Relaxed structures: I41/amd ThSiO4(110) on R-3m AgInO2(01-12)

2 cells of ThSiO4(110) on 3 of AgInO2(01-12), with [001] along [01-1-1]; the film is strained by +4.0% and −2.5% in the plane and −0.4% along its normal. The learned potential PET-MAD placed the film on the substrate, for up to three pairs of terminations. DFT then relaxed up to 6 Å on each side of the interface, with the rest of the substrate held and the rest of the film rigid, and the same atoms of each slab alone.

The interface (27 Ag, 27 In, 118 O, 16 Si and 16 Th atoms), relaxed in r2SCAN+rVV10:
204
Lattice="0 6.5816 0 -9.8264 0 0 0 0 57.6" pbc="T T F"
O -6.552 2.051 7.005
O -3.276 2.051 7.005
O -0.001 2.051 7.005
In -8.189 3.17 7.644
In -4.914 3.17 7.644
In -1.638 3.17 7.644
Ag -6.55 0.081 7.697
Ag -3.275 0.081 7.697
Ag 0.001 0.081 7.697
O -6.551 4.594 8.106
O -3.276 4.594 8.106
O 0 4.594 8.106
O -8.188 2.88 9.775
O -4.913 2.88 9.775
O -1.638 2.88 9.775
In -6.551 4.196 10.278
In -3.275 4.196 10.278
In 0 4.196 10.278
Ag -8.186 0.893 10.363
Ag -4.911 0.893 10.363
Ag -1.635 0.893 10.363
O -8.188 5.473 10.894
O -4.913 5.473 10.894
O -1.637 5.473 10.894
O -6.551 3.678 12.407
O -3.276 3.678 12.407
O 0 3.678 12.407
Ag -6.551 1.691 13.003
Ag -3.276 1.691 13.003
Ag 0 1.691 13.003
In -8.189 4.982 13.003
In -4.913 4.982 13.003
In -1.638 4.982 13.003
O -6.551 6.286 13.599
O -3.276 6.286 13.599
O 0 6.286 13.599
O -8.189 4.493 15.124
O -4.913 4.493 15.124
O -1.638 4.493 15.124
Ag -8.189 2.506 15.72
Ag -4.913 2.506 15.72
Ag -1.638 2.506 15.72
In -6.551 5.797 15.72
In -3.276 5.797 15.72
In 0 5.797 15.72
O -8.189 0.519 16.316
O -4.913 0.519 16.316
O -1.638 0.519 16.316
O -6.551 5.309 17.841
O -3.276 5.309 17.841
O 0 5.309 17.841
In -8.189 0.031 18.437
In -4.913 0.031 18.437
In -1.638 0.031 18.437
Ag -6.551 3.321 18.437
Ag -3.276 3.321 18.437
Ag 0 3.321 18.437
O -6.551 1.334 19.033
O -3.276 1.334 19.033
O 0 1.334 19.033
O -8.189 6.123 20.558
O -4.913 6.123 20.558
O -1.638 6.123 20.558
In -6.551 0.846 21.154
In -3.276 0.846 21.154
In 0 0.846 21.154
Ag -8.189 4.136 21.154
Ag -4.913 4.136 21.154
Ag -1.638 4.136 21.154
O -8.189 2.15 21.75
O -4.913 2.15 21.75
O -1.638 2.15 21.75
O -6.551 0.357 23.275
O -3.276 0.357 23.275
O 0 0.357 23.275
In -8.189 1.661 23.871
In -4.913 1.661 23.871
In -1.638 1.661 23.871
Ag -6.551 4.952 23.871
Ag -3.276 4.952 23.871
Ag 0 4.952 23.871
O -6.551 2.964 24.467
O -3.276 2.964 24.467
O 0 2.964 24.467
O -4.896 1.124 25.992
O -8.232 1.188 25.985
O -1.606 1.187 25.987
Ag -8.161 5.776 26.508
Ag -1.649 5.769 26.534
In -6.545 2.414 26.565
In -3.264 2.448 26.578
In -0.02 2.542 26.609
Ag -4.922 5.714 26.637
O -8.118 3.781 27.046
O -1.711 3.79 27.139
O -4.919 3.709 27.23
O -6.656 1.931 28.672
O -3.125 1.971 28.7
O -9.813 2.16 28.824
Ag -9.775 0.144 28.971
In -8.162 3.5 29.167
O -9.815 4.748 29.171
Ag -6.679 6.361 29.166
Ag -3.304 6.522 29.241
In -4.903 3.011 29.285
In -1.7 3.551 29.342
O -3.528 4.606 30.072
O -6.487 4.257 30.203
O -4.398 2.359 31.277
O -6.02 0.169 31.428
O -0.951 3.345 31.368
O -9.15 5.732 31.601
Th -5.122 4.655 32.075
Si -5.166 1.283 32.224
Th -0.168 1.143 32.329
Si -0.187 4.516 32.252
O -4.166 0.238 33.057
O -6.038 2.359 33.125
O -9.121 3.413 33.121
O -1.198 5.552 33.092
O -1.752 1.795 33.828
O -3.556 3.957 33.805
O -6.666 5.13 33.843
O -8.477 0.697 33.902
Th -7.535 2.93 34.748
Si -2.674 2.888 34.688
Si -7.545 6.186 34.733
Th -2.704 6.155 34.741
O -6.665 0.675 35.611
O -3.55 1.816 35.582
O -1.783 3.94 35.595
O -8.441 5.128 35.617
O -1.085 0.175 36.359
O -9.138 2.318 36.374
O -5.994 3.467 36.379
O -4.239 5.601 36.368
Th -5.114 1.245 37.249
Si -0.201 1.244 37.248
Si -5.114 4.535 37.248
Th -0.201 4.535 37.249
O -9.16 0.167 38.139
O -1.066 2.32 38.142
O -4.247 3.458 38.139
O -5.979 5.611 38.142
O -3.524 0.675 38.864
O -6.705 1.813 38.865
O -8.437 3.966 38.864
O -1.791 5.104 38.865
Si -7.572 2.89 39.757
Th -2.658 2.892 39.756
Th -7.571 6.183 39.756
Si -2.659 6.181 39.757
O -8.443 1.811 40.645
O -3.53 5.102 40.645
O -1.793 0.676 40.651
O -6.707 3.966 40.651
O -5.987 0.167 41.376
O -4.25 2.322 41.369
O -1.074 3.457 41.376
O -9.163 5.613 41.369
Si -5.114 1.244 42.263
Th -0.201 1.245 42.264
Th -5.114 4.535 42.264
Si -0.201 4.535 42.263
O -4.247 0.167 43.154
O -5.979 2.32 43.158
O -9.16 3.458 43.154
O -1.066 5.611 43.158
O -8.437 0.675 43.879
O -1.791 1.813 43.88
O -3.524 3.966 43.879
O -6.705 5.104 43.88
Th -7.571 2.892 44.771
Si -2.659 2.89 44.772
Si -7.572 6.181 44.772
Th -2.658 6.183 44.771
O -6.702 0.675 45.648
O -3.533 1.812 45.644
O -1.788 3.966 45.648
O -8.446 5.103 45.644
O -1.069 0.179 46.383
O -9.164 2.315 46.382
O -5.982 3.47 46.383
O -4.251 5.605 46.382
Th -5.114 1.248 47.26
Si -0.202 1.247 47.272
Si -5.115 4.538 47.272
Th -0.2 4.539 47.26
O -9.101 0.185 48.143
O -1.132 2.307 48.142
O -4.187 3.476 48.143
O -6.045 5.597 48.142
O -3.662 0.591 48.903
O -6.57 1.902 48.9
O -8.575 3.882 48.903
O -1.657 5.193 48.9
Th -2.66 2.892 49.715
Th -7.574 6.183 49.715
Si -7.57 2.893 49.843
Si -2.657 6.184 49.843
O -2.009 0.887 50.634
O -8.213 1.61 50.639
O -6.922 4.178 50.634
O -3.3 4.901 50.639

The strained slab of I41/amd ThSiO4(110) alone (64 O, 16 Si and 16 Th atoms), relaxed in r2SCAN+rVV10:
96
Lattice="0 6.5816 0 -9.8264 0 0 0 0 33.6" pbc="T T F"
O -4.463 2.489 7.138
O -0.843 3.238 7.138
O -9.376 5.78 7.138
O -5.756 6.529 7.138
Si -5.11 1.218 7.946
Si -0.197 4.509 7.946
Th -0.196 1.219 8.051
Th -5.109 4.509 8.051
O -4.099 0.245 8.879
O -6.119 2.192 8.88
O -9.013 3.535 8.879
O -1.206 5.483 8.88
O -8.498 0.627 9.649
O -1.721 1.81 9.648
O -3.584 3.918 9.649
O -6.634 5.101 9.648
Th -7.567 2.864 10.529
Si -2.653 2.864 10.52
Si -7.566 6.154 10.52
Th -2.653 6.155 10.529
O -6.696 0.643 11.408
O -3.523 1.794 11.408
O -1.783 3.933 11.408
O -8.437 5.085 11.408
O -1.073 0.148 12.153
O -9.147 2.288 12.152
O -5.986 3.439 12.153
O -4.234 5.579 12.152
Th -5.11 1.219 13.038
Si -0.196 1.218 13.037
Si -5.109 4.509 13.037
Th -0.197 4.509 13.038
O -9.155 0.141 13.928
O -1.061 2.294 13.931
O -4.242 3.432 13.928
O -5.975 5.585 13.931
O -3.519 0.649 14.653
O -6.7 1.787 14.654
O -8.432 3.94 14.653
O -1.787 5.078 14.654
Si -7.567 2.864 15.546
Th -2.653 2.866 15.545
Th -7.567 6.157 15.545
Si -2.654 6.155 15.546
O -1.789 0.65 16.44
O -8.438 1.785 16.434
O -6.702 3.94 16.44
O -3.525 5.076 16.434
O -5.982 0.141 17.166
O -4.245 2.296 17.158
O -1.069 3.431 17.166
O -9.159 5.587 17.158
Si -5.109 1.218 18.052
Th -0.197 1.219 18.053
Th -5.11 4.509 18.053
Si -0.196 4.509 18.052
O -4.242 0.141 18.943
O -5.975 2.294 18.947
O -9.155 3.432 18.943
O -1.061 5.585 18.947
O -8.432 0.649 19.669
O -1.787 1.787 19.669
O -3.519 3.94 19.669
O -6.7 5.078 19.669
Th -7.567 2.866 20.56
Si -2.654 2.864 20.561
Si -7.567 6.155 20.561
Th -2.653 6.157 20.56
O -6.697 0.649 21.437
O -3.528 1.786 21.433
O -1.784 3.94 21.437
O -8.441 5.077 21.433
O -1.065 0.153 22.172
O -9.159 2.289 22.171
O -5.978 3.444 22.172
O -4.246 5.579 22.171
Th -5.109 1.222 23.049
Th -0.196 4.513 23.049
Si -0.197 1.221 23.061
Si -5.111 4.512 23.061
O -9.096 0.159 23.932
O -1.127 2.281 23.931
O -4.183 3.45 23.932
O -6.04 5.571 23.931
O -3.657 0.565 24.693
O -6.565 1.876 24.689
O -8.57 3.856 24.693
O -1.652 5.167 24.689
Th -2.656 2.866 25.504
Th -7.569 6.157 25.504
Si -7.565 2.867 25.633
Si -2.652 6.157 25.633
O -2.004 0.861 26.423
O -8.209 1.584 26.428
O -6.917 4.152 26.423
O -3.295 4.875 26.428
